Relaxed point defects in XeTe2O2F10 (P21/c)

Each is one defect in a periodic cell, named by the atoms that it adds and removes. Nearby atoms may have rearranged, and its site needn't be the most stable one. Unless it was free, the lattice is the bulk crystal's, which may come from another functional.

One interstitial H atom (F40HO8Te8Xe4, charge +1), loosely relaxed in r2SCAN+rVV10:
61
Lattice="0 -9.4648 0 -9.974 0 -0.0449 2.912 0 -9.9135" pbc="T T T"
F -1.906 -6.093 -9.66
F 2.007 -3.448 -9.704
F 0.745 -5.986 -9.43
O -0.398 -8.356 -9.332
F -4.555 -7.668 -9.135
Te -0.65 -6.727 -8.472
Te -5.744 -6.467 -8.401
F -4.475 -5.146 -8.419
O -7.007 -7.918 -8.341
F -0.363 -2.335 -8.197
F -5.987 -2.383 -7.976
H 2.106 -7.722 -7.844
F -7.003 -5.342 -7.674
F -0.745 -5.15 -7.529
F -3.423 -2.55 -7.523
F -2 -7.344 -7.363
F -4.636 -0.302 -7.405
F 1.395 -0.668 -7.276
F 0.666 -7.264 -7.216
F -5.173 -6.913 -6.713
Te -4.883 -1.931 -6.554
F -1.077 -0.498 -6.606
O 1.477 -3.186 -6.464
Te 0.18 -1.844 -6.497
F -1.129 -2.938 -5.761
O -5.21 -3.589 -5.744
F -6.322 -1.182 -5.678
F -7.697 -8.17 -5.215
F -3.731 -1.371 -5.22
Xe -3.557 -4.699 -4.908
Xe 1.418 -4.722 -4.943
F 0.601 -1.227 -4.806
F -3.383 -7.979 -4.742
F -0.793 -8.199 -4.356
F -5.977 -6.522 -4.197
O -1.876 -5.796 -4.109
Te -7.29 -7.626 -3.487
O -8.581 -6.274 -3.478
F -6.026 -8.972 -3.418
Te -2.203 -7.498 -3.398
F -1.815 -2.45 -3.215
F -7.489 -2.365 -3.019
F -8.506 -8.822 -2.768
F -2.448 -9.173 -2.646
F -4.913 -2.163 -2.57
F -3.647 -6.935 -2.371
F -6.09 -4.432 -2.446
F -0.104 -4.111 -2.206
F -1.073 -7.139 -1.973
F -6.751 -7.188 -1.769
F -2.641 -4.238 -1.572
Te -6.369 -2.806 -1.613
Te -1.341 -2.944 -1.509
O 0.032 -1.59 -1.531
F -2.574 -1.753 -0.812
O -6.728 -1.158 -0.779
F -7.801 -3.562 -0.726
F -5.212 -3.345 -0.273
F -9.195 -6.013 -0.182
Xe -0.001 -0.152 -0.078
Xe -5.043 -0.023 -0.096

One interstitial H atom (F40HO8Te8Xe4, charge -1), loosely relaxed in r2SCAN+rVV10:
61
Lattice="0 -9.4648 0 -9.974 0 -0.0449 2.912 0 -9.9135" pbc="T T T"
F 2.201 -3.384 -9.785
Xe -2.323 -0.081 -9.841
Xe 2.78 -9.249 -9.75
F -1.593 -5.905 -9.531
F -4.555 -7.556 -9.358
O 0.237 -7.922 -9.169
F 0.845 -5.34 -8.596
F -4.458 -5.116 -8.529
Te -5.714 -6.467 -8.42
O -7.021 -7.811 -8.234
Te -0.484 -6.61 -8.199
F -5.931 -2.376 -7.983
F -0.438 -2.375 -8.026
F -1.998 -7.457 -7.466
F -3.358 -2.55 -7.491
F -6.764 -5.304 -7.448
F -4.614 -0.302 -7.313
F -1.127 -5.167 -7.15
F 1.356 -0.684 -7.152
F -4.905 -6.982 -6.838
F 0.406 -7.087 -6.6
Te -4.839 -1.965 -6.541
Te 0.152 -1.842 -6.363
F -1.117 -0.512 -6.421
O 1.469 -3.166 -6.346
O -5.145 -3.639 -5.765
F -6.291 -1.255 -5.656
F -1.12 -2.929 -5.548
F -3.715 -1.417 -5.176
F -7.711 -8.467 -5.145
Xe -3.462 -4.8 -5.047
Xe 1.347 -4.824 -4.994
F 0.609 -1.24 -4.669
F -3.382 -8.108 -4.622
F -6.077 -6.58 -4.439
O -1.814 -5.941 -4.263
F -0.835 -8.408 -4.077
O -8.681 -6.463 -3.627
Te -7.275 -7.684 -3.533
F -7.251 -2.691 -3.523
F -5.929 -8.94 -3.396
Te -2.237 -7.497 -3.3
F -2.047 -2.194 -3.104
F -5.475 -4.425 -2.756
F -8.371 -8.853 -2.599
F -3.694 -6.718 -2.458
F -0.137 -3.785 -2.418
F -5.076 -1.969 -2.418
F -2.591 -9.029 -2.334
F -6.669 -6.998 -1.931
F -1.121 -6.96 -1.926
Te -6.445 -3.097 -1.897
F -7.681 -4.443 -1.593
F -2.525 -4.149 -1.548
Te -1.343 -2.732 -1.481
O -0.092 -1.34 -1.462
H -8.445 -1.789 -1.421
O -7.524 -1.846 -1.04
F -2.624 -1.75 -0.59
F -5.548 -3.471 -0.34
F -9.335 -5.879 -0.108

One interstitial H atom (F40HO8Te8Xe4, charge -2, atomic moments summing to 0.9 μB), loosely relaxed in r2SCAN+rVV10:
61
Lattice="0 -9.4648 0 -9.974 0 -0.0449 2.912 0 -9.9135" pbc="T T T"
F -2.034 -6.097 -9.685
F 1.941 -3.542 -9.718
O -0.454 -8.198 -9.223
F 0.531 -5.733 -9.146
F -4.541 -7.596 -8.871
F -0.574 -1.922 -8.413
O -7.218 -7.554 -8.261
Te -0.872 -6.611 -8.335
Te -5.83 -6.373 -8.296
F -4.415 -5.149 -8.242
H 1.611 -2.937 -8.151
F -5.703 -2.387 -8.126
F -6.881 -4.951 -7.717
F -1.277 -5.005 -7.508
F -2.301 -7.331 -7.388
F -3.229 -2.586 -7.421
F -4.396 -0.326 -7.392
F 1.096 -0.093 -7.403
O 1.616 -2.67 -7.211
F 0.202 -7.007 -6.891
Te 0.194 -1.564 -6.759
Te -4.768 -1.951 -6.59
F -5.335 -6.721 -6.529
F -1.219 -0.401 -6.469
F -0.9 -2.865 -6.038
F -6.279 -1.175 -5.88
O -5.171 -3.57 -5.756
F -3.728 -1.387 -5.163
F -7.675 -8.347 -5.148
F 0.857 -1.276 -5.079
Xe -3.559 -4.779 -4.954
Xe -8.522 -4.675 -4.879
F -3.443 -8.082 -4.756
F -0.932 -8.442 -4.152
O -1.927 -5.951 -4.174
F -6.178 -6.643 -3.884
F -5.896 -9.085 -3.473
F -1.821 -2.8 -3.387
Te -7.41 -7.961 -3.33
Te -2.345 -7.581 -3.349
F -7.169 -2.482 -3.09
O -8.841 -6.965 -3.02
F -8.24 -0.111 -2.858
F -2.744 -9.202 -2.548
F -3.838 -6.903 -2.468
F -4.683 -2.192 -2.494
F -5.784 -4.492 -2.334
F -0.285 -4.617 -2.129
F -1.375 -7.167 -1.84
O 0.17 -1.984 -1.766
F -6.747 -7.731 -1.57
F -2.689 -4.276 -1.555
Te -1.233 -3.107 -1.635
Te -6.172 -2.848 -1.591
F -2.46 -1.841 -0.993
F -7.615 -3.627 -0.757
O -6.579 -1.202 -0.79
Xe -9.903 -9.384 -0.158
F -5.071 -3.328 -0.176
Xe -4.992 -9.408 -0.082
F -8.973 -5.854 -0.146

One interstitial H atom (F40HO8Te8Xe4, atomic moments summing to 0.9 μB), loosely relaxed in r2SCAN+rVV10:
61
Lattice="0 -9.4648 0 -9.974 0 -0.0449 2.912 0 -9.9135" pbc="T T T"
F -2.043 -6.104 -9.699
F 1.96 -3.47 -9.66
O -0.451 -8.235 -9.258
F 0.54 -5.772 -9.252
F -4.512 -7.691 -9.078
O -7.171 -7.825 -8.547
Te -0.848 -6.627 -8.386
Te -5.819 -6.534 -8.448
F -4.505 -5.244 -8.287
F -0.645 -2.026 -8.278
F -5.872 -2.47 -8.098
H 1.52 -3.153 -7.931
F -7.037 -5.307 -7.794
F -1.178 -5.019 -7.526
F -3.344 -2.62 -7.493
F -4.558 -0.381 -7.452
F -2.268 -7.329 -7.41
F 1.114 -0.285 -7.358
F 0.28 -7.058 -6.989
O 1.475 -2.892 -6.993
F -5.403 -7.019 -6.713
Te -4.861 -2.004 -6.612
Te 0.114 -1.657 -6.627
F -1.228 -0.418 -6.359
O -5.215 -3.643 -5.783
F -0.997 -2.917 -5.847
F -6.36 -1.248 -5.85
F -7.689 -8.307 -5.166
F -3.793 -1.409 -5.223
Xe -3.538 -4.752 -4.987
F 0.819 -1.343 -4.961
Xe 1.431 -4.912 -4.883
F -3.356 -8.071 -4.69
O -1.889 -5.867 -4.153
F -0.79 -8.287 -4.134
F -5.989 -6.669 -4.085
F -5.886 -9.153 -3.503
Te -7.232 -7.882 -3.422
Te -2.248 -7.504 -3.32
O -8.609 -6.647 -3.154
F -1.688 -2.407 -3.234
F -7.326 -2.463 -3.044
F -8.33 -9.223 -2.762
F -4.775 -2.21 -2.562
F -2.556 -9.129 -2.483
F -3.735 -6.874 -2.399
F -5.914 -4.497 -2.382
F -0.058 -4.15 -2.14
F -1.204 -7.053 -1.86
F -6.631 -7.536 -1.698
F -2.568 -4.164 -1.619
Te -6.236 -2.851 -1.604
Te -1.237 -2.891 -1.509
O 0.124 -1.625 -1.401
F -2.518 -1.735 -0.815
O -6.617 -1.192 -0.812
F -7.656 -3.618 -0.714
F -9.02 -5.945 -0.258
F -5.082 -3.342 -0.239
Xe -9.938 -9.419 -0.064
Xe -4.992 -9.442 -0.094

One interstitial H atom (F40HO8Te8Xe4, charge -3), loosely relaxed in r2SCAN+rVV10:
61
Lattice="0 -9.4648 0 -9.974 0 -0.0449 2.912 0 -9.9135" pbc="T T T"
Xe -2.09 -9.415 -9.868
Xe 2.739 -9.33 -9.866
F -6.329 -5.727 -9.815
F -4.604 -7.651 -9.658
F -1.354 -5.816 -9.416
O 0.328 -7.948 -9.107
F -4.191 -5.441 -8.487
F 1.102 -5.416 -8.485
O -6.995 -7.859 -8.351
Te -5.575 -6.659 -8.417
F -6.454 -2.342 -8.207
Te -0.29 -6.621 -8.096
F -4.707 -0.56 -8.118
F -0.93 -2.588 -7.904
F -3.985 -2.845 -7.62
F 1.026 -0.933 -7.531
F -1.835 -7.452 -7.419
F -6.422 -5.553 -7.197
F -4.679 -7.48 -7.026
F -0.874 -5.199 -7.021
Te -5.322 -1.791 -6.802
F 0.621 -7.18 -6.545
O 1.249 -3.323 -6.491
Te -0.024 -1.966 -6.413
F -1.218 -0.564 -6.386
F -6.481 -0.366 -6.427
F -3.992 -1.01 -5.752
O -5.99 -2.897 -5.583
F -1.182 -2.892 -5.304
Xe -3.577 -4.879 -5.225
Xe -8.526 -4.779 -4.951
F 0.748 -1.223 -4.907
F -7.854 -8.441 -4.834
F -5.938 -6.705 -4.631
F -2.806 -8.283 -4.497
O -1.061 -6.173 -4.139
F -5.759 -8.954 -3.457
F -0.396 -8.713 -3.451
Te -7.02 -7.603 -3.426
O -8.291 -6.249 -3.35
Te -1.786 -7.47 -3.155
F -7.641 -2.393 -3.177
F -2.385 -2.017 -3.029
F -5.88 -4.298 -2.945
F -0.394 -3.684 -2.716
F -3.356 -6.623 -2.551
F -5.22 -1.915 -2.382
F -7.962 -8.657 -2.224
F -2.446 -8.876 -2.078
F -6.089 -6.891 -1.991
Te -6.586 -3.025 -1.805
F -2.716 -4.12 -1.668
F -0.944 -6.915 -1.558
Te -1.501 -2.737 -1.573
O -0.244 -1.372 -1.519
F -7.865 -4.294 -1.408
O -7.489 -1.847 -0.672
F -5.468 -3.636 -0.469
F -2.672 -1.892 -0.405
F -0.75 -3.609 -0.132
H -6.895 -1.394 -0.034

I in place of one Te atom (F40IO8Te7Xe4, charge -1), loosely relaxed in r2SCAN+rVV10:
60
Lattice="0 -9.4648 0 -9.974 0 -0.0449 2.912 0 -9.9135" pbc="T T T"
F 2.051 -3.466 -9.729
F -1.898 -6.184 -9.63
F -4.483 -7.671 -9.268
F 0.698 -5.959 -9.218
O -0.399 -8.391 -9.138
Te -5.77 -6.576 -8.494
O -7.048 -7.935 -8.442
F -4.503 -5.232 -8.442
Te -0.712 -6.767 -8.328
F -0.285 -2.325 -8.127
F -5.978 -2.338 -7.966
F -6.956 -5.397 -7.701
F -0.977 -5.134 -7.48
F -3.389 -2.581 -7.521
F -4.533 -0.307 -7.426
F -2.169 -7.37 -7.325
F 1.395 -0.601 -7.155
F 0.412 -7.16 -6.899
F -5.147 -7.05 -6.816
Te -4.841 -1.922 -6.569
F -1.106 -0.553 -6.512
O 1.578 -3.119 -6.398
Te 0.225 -1.833 -6.425
O -5.206 -3.568 -5.76
F -1.046 -2.995 -5.716
F -6.237 -1.104 -5.688
F -3.673 -1.386 -5.238
F -7.773 -8.335 -5.106
Xe -8.41 -4.709 -4.982
Xe -3.569 -4.714 -4.967
F -3.358 -8.059 -4.688
F 0.586 -1.245 -4.711
F -5.92 -6.71 -4.395
F -0.773 -8.242 -4.262
O -1.872 -5.837 -4.209
Te -7.226 -7.645 -3.478
O -8.492 -6.272 -3.511
Te -2.196 -7.475 -3.37
F -6.014 -9.031 -3.347
F -1.887 -2.414 -3.209
F -5.969 -4.458 -3.079
F -7.469 -2.279 -2.942
F -8.451 -8.712 -2.592
F -2.448 -9.101 -2.522
F -4.921 -2.122 -2.491
F -3.653 -6.858 -2.399
F -0.122 -4.073 -2.31
F -1.074 -7.026 -1.968
F -6.571 -7.079 -1.842
F -2.566 -4.229 -1.58
O -0.034 -1.508 -1.553
I -6.358 -3.021 -1.548
Te -1.298 -2.887 -1.516
F -2.575 -1.775 -0.761
O -6.687 -1.247 -0.74
F -8.088 -3.357 -0.569
F -9.16 -6.006 -0.272
F -4.991 -3.197 -0.076
Xe -5.064 -0.139 -0.039
Xe -0.007 -0.013 -0.015

I in place of one Te atom (F40IO8Te7Xe4, atomic moments summing to 0.9 μB), loosely relaxed in r2SCAN+rVV10:
60
Lattice="0 -9.4648 0 -9.974 0 -0.0449 2.912 0 -9.9135" pbc="T T T"
Xe -7.048 -9.447 -9.955
Xe -2.036 -9.43 -9.927
F 2.092 -3.467 -9.713
F -1.893 -6.102 -9.597
O -0.354 -8.297 -9.171
F -4.486 -7.641 -9.212
F 0.685 -5.865 -9.141
O -7.073 -7.911 -8.439
Te -5.782 -6.559 -8.435
F -4.518 -5.213 -8.357
Te -0.726 -6.69 -8.286
F -0.36 -2.402 -8.15
F -5.97 -2.423 -7.999
F -6.976 -5.394 -7.638
F -3.407 -2.646 -7.532
F -4.548 -0.363 -7.525
F -1.024 -5.1 -7.386
F -2.18 -7.374 -7.349
F 1.35 -0.655 -7.265
F 0.387 -7.163 -6.886
F -5.183 -7.062 -6.759
Te -4.856 -1.94 -6.603
F -1.137 -0.545 -6.621
Te 0.175 -1.841 -6.47
O 1.521 -3.135 -6.396
F -6.263 -1.097 -5.765
O -5.222 -3.539 -5.695
F -1.102 -2.948 -5.698
F -3.688 -1.344 -5.298
F -7.714 -8.261 -5.192
Xe 1.443 -4.745 -4.964
Xe -3.548 -4.684 -4.946
F 0.553 -1.168 -4.792
F -3.409 -8.016 -4.658
F -0.824 -8.243 -4.254
F -5.98 -6.558 -4.273
O -1.889 -5.819 -4.164
Te -7.277 -7.646 -3.505
O -8.581 -6.308 -3.52
F -6.003 -8.983 -3.407
Te -2.228 -7.469 -3.344
F -1.839 -2.383 -3.181
F -7.477 -2.284 -3.151
F -8.476 -8.815 -2.72
F -6.045 -4.454 -2.559
F -4.826 -2.126 -2.644
F -2.493 -9.099 -2.504
F -3.672 -6.841 -2.353
F -0.081 -4.066 -2.272
F -1.097 -7.042 -1.941
F -6.699 -7.142 -1.82
I -6.347 -2.766 -1.677
F -2.548 -4.196 -1.56
Te -1.259 -2.872 -1.493
O 0.051 -1.538 -1.498
O -6.627 -1.097 -0.808
F -7.801 -3.553 -0.738
F -2.542 -1.758 -0.739
F -5.148 -3.335 -0.325
F -9.158 -5.955 -0.207

I in place of one Te atom (F80IO16Te15Xe8, charge +1), loosely relaxed in r2SCAN+rVV10:
120
Lattice="-7.062 0 -9.9584 9.974 -9.4648 0.0449 -9.974 -9.4648 -0.0449" pbc="T T T"
Xe -7.069 -9.469 -9.936
Xe -2.051 -9.472 -9.875
F -7.922 -12.928 -9.757
F -7.893 -3.491 -9.794
F -1.901 -6.169 -9.65
F -11.897 -6.144 -9.723
F -9.296 -15.387 -9.258
F -9.311 -5.92 -9.286
O -10.387 -8.343 -9.233
F -14.477 -7.681 -9.207
F -4.497 -7.682 -9.196
O -0.376 -8.352 -9.107
O -7.113 -17.375 -8.469
Te -5.812 -16.034 -8.459
Te -5.793 -6.569 -8.452
F -4.534 -14.704 -8.357
O -7.101 -7.906 -8.45
Te -10.729 -6.696 -8.399
F -4.51 -5.24 -8.388
Te -0.732 -6.693 -8.312
F -0.339 -11.759 -8.17
F -10.347 -11.734 -8.207
F -5.99 -11.864 -7.999
F -5.983 -2.393 -7.992
F -7.017 -14.844 -7.705
F -6.991 -5.373 -7.714
F -3.414 -12.056 -7.572
F -3.404 -2.6 -7.553
F -1.032 -14.542 -7.499
F -14.556 -9.8 -7.476
F -1.011 -5.055 -7.491
F -4.597 -9.795 -7.448
F -12.181 -7.344 -7.432
F -2.185 -7.319 -7.336
F -8.601 -10.088 -7.241
F 1.404 -10.092 -7.192
F -9.614 -7.146 -6.992
F 0.385 -7.093 -6.885
F -5.228 -7.041 -6.756
F -5.291 -16.5 -6.738
Te -4.863 -11.418 -6.598
F -11.124 -9.909 -6.585
Te -4.861 -1.96 -6.588
O -8.486 -12.586 -6.526
Te 0.204 -11.298 -6.462
Te -9.846 -11.225 -6.511
F -1.078 -9.967 -6.539
O 1.512 -12.629 -6.445
O -5.2 -13.065 -5.767
F -1.116 -2.931 -5.758
F -1.099 -12.409 -5.743
F -6.292 -10.659 -5.71
O -5.207 -3.599 -5.75
F 3.707 -10.634 -5.64
F -3.701 -10.859 -5.275
F -3.691 -1.403 -5.264
F -7.66 -8.204 -5.214
Xe -8.541 -14.071 -5.107
F 2.297 -8.224 -5.143
Xe -3.517 -14.191 -5.015
Xe -8.509 -4.729 -4.997
Xe -3.535 -4.73 -4.989
F -9.396 -10.708 -4.804
F 0.614 -10.706 -4.754
F -3.39 -17.513 -4.704
F -3.334 -8.063 -4.72
F -10.776 -8.29 -4.314
F -0.74 -8.248 -4.266
F -5.981 -16.043 -4.212
O -1.855 -15.324 -4.233
F -5.952 -6.504 -4.221
O -1.847 -5.851 -4.234
Te -7.252 -7.623 -3.505
I 2.673 -7.629 -3.463
O -8.567 -6.293 -3.515
O 1.444 -6.34 -3.46
Te -2.209 -16.957 -3.385
F -5.968 -8.951 -3.427
F 3.937 -8.938 -3.418
Te -2.185 -7.49 -3.392
F -1.808 -11.878 -3.214
F -1.801 -2.409 -3.235
F -7.438 -11.822 -3.07
F 2.539 -11.75 -2.965
F -8.452 -8.821 -2.766
F 1.55 -8.865 -2.747
F -4.868 -11.64 -2.637
F -6.077 -13.889 -2.502
F 5.101 -11.542 -2.546
F -2.443 -9.113 -2.542
F 7.464 -9.107 -2.486
F -6.028 -4.356 -2.481
F -3.678 -16.307 -2.436
F -3.636 -6.855 -2.422
F -0.055 -13.541 -2.25
F -0.049 -4.077 -2.304
F -1.105 -16.516 -1.971
F -1.054 -7.046 -1.992
F -6.708 -7.153 -1.799
F 3.264 -7.228 -1.786
Te -6.322 -12.25 -1.653
F -2.54 -13.688 -1.597
Te 3.665 -12.212 -1.567
F -2.529 -4.226 -1.628
Te -1.263 -12.354 -1.511
O 0.04 -11.009 -1.489
Te -1.252 -2.894 -1.533
O 0.052 -1.552 -1.518
F 7.421 -11.251 -0.759
F -2.567 -11.243 -0.788
O -6.659 -10.602 -0.835
F 2.255 -12.995 -0.678
O 3.331 -10.562 -0.733
F 2.235 -3.557 -0.715
F -5.154 -12.818 -0.336
F 4.843 -12.765 -0.254
F 0.844 -15.447 -0.204
F 0.862 -6.01 -0.213
Xe -9.972 -9.466 -0.061
Xe -4.992 -9.463 -0.062

I in place of one Te atom (F40IO8Te7Xe4, charge +1), loosely relaxed in HSE06:
60
Lattice="0 -9.4648 0 -9.974 0 -0.0449 2.912 0 -9.9135" pbc="T T T"
Xe -2.073 -0.034 -9.883
Xe 2.896 -0.009 -9.898
F -1.916 -6.171 -9.659
F 2.059 -3.483 -9.723
F -4.499 -7.683 -9.199
F 0.653 -5.951 -9.228
O -0.446 -8.365 -9.125
O -7.087 -7.921 -8.487
Te -5.801 -6.584 -8.47
F -4.526 -5.262 -8.376
Te -0.756 -6.706 -8.332
F -0.363 -2.3 -8.132
F -5.975 -2.401 -7.966
F -6.995 -5.398 -7.718
F -1.025 -5.081 -7.501
F -3.398 -2.606 -7.541
F -2.198 -7.328 -7.354
F -4.575 -0.354 -7.419
F 1.372 -0.644 -7.174
F 0.362 -7.118 -6.918
F -5.264 -7.055 -6.765
Te -4.845 -1.97 -6.578
F -1.134 -0.479 -6.517
O 1.486 -3.137 -6.444
Te 0.14 -1.787 -6.448
O -5.162 -3.607 -5.746
F -1.094 -2.944 -5.721
F -6.257 -1.2 -5.68
F -3.69 -1.407 -5.258
F -7.646 -8.222 -5.169
Xe 1.453 -4.61 -5.067
Xe -3.522 -4.728 -4.985
F 0.596 -1.251 -4.752
F -3.374 -8.057 -4.693
F -0.786 -8.26 -4.258
F -5.952 -6.591 -4.207
O -1.885 -5.86 -4.233
I -7.276 -7.611 -3.509
O -8.483 -6.329 -3.533
F -6.037 -8.926 -3.445
Te -2.208 -7.483 -3.384
F -1.808 -2.395 -3.193
F -7.426 -2.332 -3.011
F -8.408 -8.822 -2.794
F -4.877 -2.136 -2.592
F -2.489 -9.091 -2.529
F -6.051 -4.393 -2.474
F -3.662 -6.843 -2.429
F -0.058 -4.051 -2.271
F -1.082 -7.046 -1.993
F -6.701 -7.204 -1.845
F -2.529 -4.219 -1.601
Te -6.308 -2.777 -1.608
Te -1.264 -2.887 -1.501
O 0.016 -1.539 -1.453
F -2.566 -1.793 -0.77
O -6.619 -1.135 -0.785
F -7.719 -3.55 -0.729
F -9.108 -6.005 -0.26
F -5.142 -3.352 -0.306

I in place of one Te atom (F40IO8Te7Xe4, atomic moments summing to 0.9 μB), loosely relaxed in HSE06:
60
Lattice="0 -9.4648 0 -9.974 0 -0.0449 2.912 0 -9.9135" pbc="T T T"
Xe -2.07 -0.009 -9.934
Xe 2.89 -0.008 -9.897
F -1.919 -6.156 -9.661
F 2.042 -3.486 -9.711
O -0.442 -8.35 -9.155
F -4.502 -7.692 -9.178
F 0.65 -5.943 -9.235
O -7.089 -7.914 -8.5
Te -5.799 -6.58 -8.469
F -4.521 -5.257 -8.384
Te -0.759 -6.707 -8.341
F -0.39 -2.278 -8.148
F -5.974 -2.408 -7.977
F -6.993 -5.392 -7.729
F -1.037 -5.084 -7.51
F -3.415 -2.61 -7.54
F -2.203 -7.333 -7.366
F -4.584 -0.362 -7.417
F 1.346 -0.61 -7.203
F 0.356 -7.123 -6.935
F -5.254 -7.045 -6.771
Te -4.862 -1.977 -6.573
O 1.469 -3.138 -6.454
Te 0.171 -1.813 -6.455
F -1.118 -0.5 -6.518
O -5.175 -3.615 -5.747
F -1.111 -2.934 -5.733
F -6.275 -1.211 -5.688
F -3.705 -1.412 -5.255
F -7.636 -8.229 -5.25
Xe -3.526 -4.717 -4.982
Xe 1.455 -4.689 -4.994
F 0.588 -1.242 -4.756
F -3.357 -8.056 -4.699
F -0.786 -8.249 -4.269
F -5.916 -6.535 -4.235
O -1.895 -5.85 -4.227
O -8.5 -6.252 -3.583
I -7.247 -7.653 -3.497
F -5.905 -9.005 -3.413
Te -2.2 -7.481 -3.386
F -1.812 -2.401 -3.184
F -7.424 -2.334 -3.01
F -8.494 -8.869 -2.718
F -4.862 -2.146 -2.575
F -2.471 -9.091 -2.528
F -6.041 -4.39 -2.466
F -3.644 -6.844 -2.42
F -0.07 -4.061 -2.248
F -1.084 -7.036 -1.989
F -6.663 -7.144 -1.766
F -2.539 -4.214 -1.592
Te -6.31 -2.78 -1.612
Te -1.267 -2.885 -1.491
O 0.018 -1.55 -1.442
F -2.573 -1.79 -0.77
O -6.612 -1.144 -0.775
F -7.723 -3.543 -0.726
F -9.109 -6.003 -0.257
F -5.153 -3.352 -0.297

I in place of one Te atom (F40IO8Te7Xe4, charge -1), loosely relaxed in HSE06:
60
Lattice="0 -9.4648 0 -9.974 0 -0.0449 2.912 0 -9.9135" pbc="T T T"
Xe 2.903 -0.019 -9.898
F -1.921 -6.055 -9.696
F 2.027 -3.485 -9.686
O -0.442 -8.251 -9.284
F -4.513 -7.703 -9.243
F 0.629 -5.839 -9.161
O -7.087 -7.932 -8.495
Te -5.786 -6.609 -8.467
Te -0.802 -6.674 -8.371
F -4.505 -5.281 -8.407
F -0.422 -2.394 -8.128
F -5.996 -2.432 -7.939
F -6.948 -5.423 -7.677
F -2.269 -7.383 -7.49
F -1.145 -5.11 -7.457
F -3.455 -2.651 -7.49
F -4.595 -0.392 -7.422
F 1.341 -0.708 -7.263
F 0.258 -7.159 -6.957
F -5.157 -7.097 -6.809
F -1.091 -0.575 -6.554
Te -4.893 -1.981 -6.534
O 1.445 -3.227 -6.392
Te 0.192 -1.906 -6.448
O -5.217 -3.593 -5.669
F -1.134 -2.954 -5.674
F -6.298 -1.169 -5.676
F -7.614 -7.82 -5.571
F -3.724 -1.4 -5.235
Xe -8.489 -4.909 -4.942
Xe -3.562 -4.732 -4.939
F 0.602 -1.222 -4.78
F -3.309 -8.057 -4.737
F -0.766 -8.207 -4.291
F -5.952 -6.579 -4.172
O -1.914 -5.836 -4.207
I -7.211 -7.885 -3.593
O -8.474 -6.396 -3.537
Te -2.192 -7.491 -3.39
F -5.513 -8.967 -3.202
F -1.859 -2.441 -3.162
F -7.399 -2.319 -3.032
F -2.423 -9.117 -2.555
F -4.832 -2.224 -2.552
F -8.663 -8.686 -2.438
F -3.636 -6.867 -2.423
F -6.098 -4.406 -2.397
F -0.114 -4.098 -2.22
F -1.107 -7.027 -1.977
F -6.713 -7.17 -1.917
Te -6.324 -2.762 -1.603
F -2.576 -4.225 -1.54
Te -1.295 -2.902 -1.47
O -0.016 -1.569 -1.448
O -6.611 -1.113 -0.797
F -7.775 -3.464 -0.72
F -2.596 -1.8 -0.748
F -5.205 -3.328 -0.25
F -9.145 -5.981 -0.223
Xe -4.982 -9.395 -0.129

Cl in place of one O atom (ClF40O7Te8Xe4, charge +1), loosely relaxed in r2SCAN+rVV10:
60
Lattice="0 -9.4648 0 -9.974 0 -0.0449 2.912 0 -9.9135" pbc="T T T"
Xe -2.074 -0.003 -9.931
F 2.087 -3.515 -9.76
F -1.922 -6.133 -9.707
F -4.517 -7.609 -9.16
O -0.421 -8.315 -9.121
F 0.647 -5.896 -9.106
F -4.293 -5.05 -8.546
Te -5.605 -6.309 -8.439
Te -0.834 -6.674 -8.314
F -0.345 -2.36 -8.195
Cl -7.256 -7.951 -8.09
F -5.932 -2.358 -7.983
F -6.799 -5.104 -7.736
F -1.165 -5.05 -7.495
F -3.367 -2.511 -7.548
F -2.326 -7.322 -7.417
F -4.597 -0.276 -7.388
F 1.406 -0.706 -7.273
F 0.208 -7.092 -6.837
F -5.034 -6.749 -6.748
Te -4.825 -1.922 -6.557
F -1.068 -0.528 -6.595
O 1.5 -3.21 -6.469
Te 0.19 -1.875 -6.49
O -5.148 -3.594 -5.775
F -1.111 -2.965 -5.747
F -6.267 -1.188 -5.673
F -7.677 -8.218 -5.175
F -3.671 -1.368 -5.226
Xe -8.507 -4.742 -4.99
Xe -3.507 -4.714 -4.918
F 0.621 -1.257 -4.802
F -3.367 -8.054 -4.684
F -0.781 -8.276 -4.253
F -5.943 -6.545 -4.214
O -1.862 -5.855 -4.114
Te -7.249 -7.637 -3.468
O -8.542 -6.288 -3.48
F -5.982 -8.976 -3.385
Te -2.202 -7.533 -3.346
F -1.868 -2.574 -3.25
F -7.419 -2.304 -3.076
F -8.463 -8.822 -2.723
F -4.842 -2.147 -2.614
F -2.455 -9.185 -2.538
F -6.064 -4.394 -2.501
F -3.654 -6.937 -2.351
F -0.106 -4.218 -2.271
F -1.084 -7.137 -1.914
F -6.708 -7.162 -1.762
Te -6.315 -2.763 -1.665
O 0.018 -1.684 -1.667
F -2.611 -4.364 -1.554
Te -1.334 -3.049 -1.557
F -7.771 -3.507 -0.798
F -2.567 -1.876 -0.833
O -6.646 -1.119 -0.823
F -5.179 -3.335 -0.321
F -9.138 -5.954 -0.216
Xe -0.023 -0.277 -0.166
